Relaxed structures: Pb(111) on Sn-ended Zr2SnC(0001) (211 MAX structure)

The metal film is strained to fit the substrate, and the learned potential PET-MAD placed it. DFT then relaxed the substrate's upper half and the film's two nearest planes, with the rest of the film rigid.

The strained film alone (28 Pb atoms), relaxed in r2SCAN+rVV10:
28
Lattice="-1.6828 8.7439 0 -8.4138 2.9146 0 0 0 35.3978" pbc="T T F"
Pb -8.41 6.812 20.946
Pb -1.696 1.039 20.976
Pb -6.756 3.848 20.997
Pb -5.1 6.825 20.973
Pb -1.799 6.824 20.976
Pb -6.811 9.69 21.003
Pb -3.398 3.875 21.098
Pb -6.622 7.694 23.726
Pb -1.327 3.493 23.823
Pb -3.927 5.649 23.827
Pb -4.436 2.309 23.857
Pb -9.194 9.798 23.949
Pb -3.466 8.916 23.998
Pb -7.091 4.377 24.081
Pb -2.535 2.017 26.982
Pb -5.179 4.099 26.982
Pb -2.054 5.348 26.982
Pb -7.823 6.181 26.982
Pb -4.698 7.43 26.982
Pb -7.343 9.512 26.982
Pb -9.987 11.594 26.982
Pb -0.612 1.74 29.842
Pb -6.381 2.572 29.842
Pb -3.256 3.821 29.842
Pb -5.9 5.903 29.842
Pb -2.775 7.152 29.842
Pb -8.545 7.985 29.842
Pb -5.419 9.234 29.842

The substrate's slab alone (14 C, 14 Sn and 28 Zr atoms), relaxed in r2SCAN+rVV10:
56
Lattice="-1.6828 8.7439 0 -8.4138 2.9146 0 0 0 35.3978" pbc="T T F"
Zr -3.367 1.947 5.5
Zr -8.415 4.862 5.5
Zr -5.05 4.862 5.5
Zr -1.684 4.862 5.5
Zr -6.733 7.777 5.5
Zr -3.367 7.777 5.5
Zr -8.415 10.691 5.5
C -0.001 0.004 6.723
C -5.05 2.919 6.723
C -1.684 2.919 6.723
C -6.732 5.834 6.723
C -3.367 5.834 6.723
C -8.415 8.748 6.723
C -5.05 8.748 6.723
Zr -1.684 0.976 7.977
Zr -6.732 3.89 7.977
Zr -3.367 3.89 7.977
Zr -8.415 6.805 7.977
Zr -5.05 6.805 7.977
Zr -1.684 6.805 7.977
Zr -6.732 9.72 7.977
Sn -3.365 1.943 10.399
Sn -8.414 4.858 10.399
Sn -5.048 4.858 10.399
Sn -1.683 4.858 10.399
Sn -6.731 7.772 10.399
Sn -3.365 7.772 10.399
Sn -8.414 10.687 10.399
Zr -1.683 0.971 12.805
Zr -6.731 3.886 12.805
Zr -3.365 3.886 12.805
Zr -8.414 6.801 12.805
Zr -5.048 6.801 12.805
Zr -1.683 6.801 12.805
Zr -6.731 9.715 12.805
C 0 0 14.052
C -5.048 2.914 14.052
C -1.683 2.914 14.052
C -6.731 5.829 14.052
C -3.366 5.829 14.052
C -8.414 8.744 14.052
C -5.048 8.744 14.052
Zr -3.365 1.944 15.295
Zr -8.414 4.858 15.295
Zr -5.048 4.858 15.295
Zr -1.683 4.858 15.295
Zr -6.731 7.773 15.295
Zr -3.365 7.773 15.295
Zr -8.414 10.687 15.295
Sn -1.683 0.97 17.868
Sn -6.731 3.885 17.868
Sn -3.366 3.885 17.868
Sn -8.414 6.799 17.868
Sn -5.049 6.799 17.868
Sn -1.683 6.799 17.868
Sn -6.731 9.714 17.868

The strained film alone (28 Pb atoms), relaxed in r2SCAN+rVV10:
28
Lattice="-1.6828 8.7439 0 -8.4138 2.9146 0 0 0 35.3978" pbc="T T F"
Pb -0.555 1.724 19.989
Pb -6.325 2.557 19.989
Pb -3.199 3.806 19.989
Pb -5.844 5.888 19.989
Pb -2.719 7.137 19.989
Pb -8.488 7.97 19.989
Pb -5.363 9.219 19.989
Pb -4.402 2.277 22.8
Pb -1.277 3.527 22.8
Pb -7.046 4.359 22.8
Pb -3.921 5.608 22.8
Pb -6.565 7.69 22.8
Pb -3.44 8.939 22.8
Pb -9.21 9.772 22.8
Pb -2.478 2.002 25.881
Pb -5.123 4.084 25.881
Pb -1.998 5.333 25.881
Pb -7.767 6.165 25.881
Pb -4.642 7.415 25.881
Pb -7.286 9.496 25.881
Pb -9.931 11.578 25.881
Pb -0.555 1.724 28.741
Pb -6.325 2.557 28.741
Pb -3.2 3.806 28.741
Pb -5.844 5.888 28.741
Pb -2.719 7.137 28.741
Pb -8.488 7.97 28.741
Pb -5.363 9.219 28.741
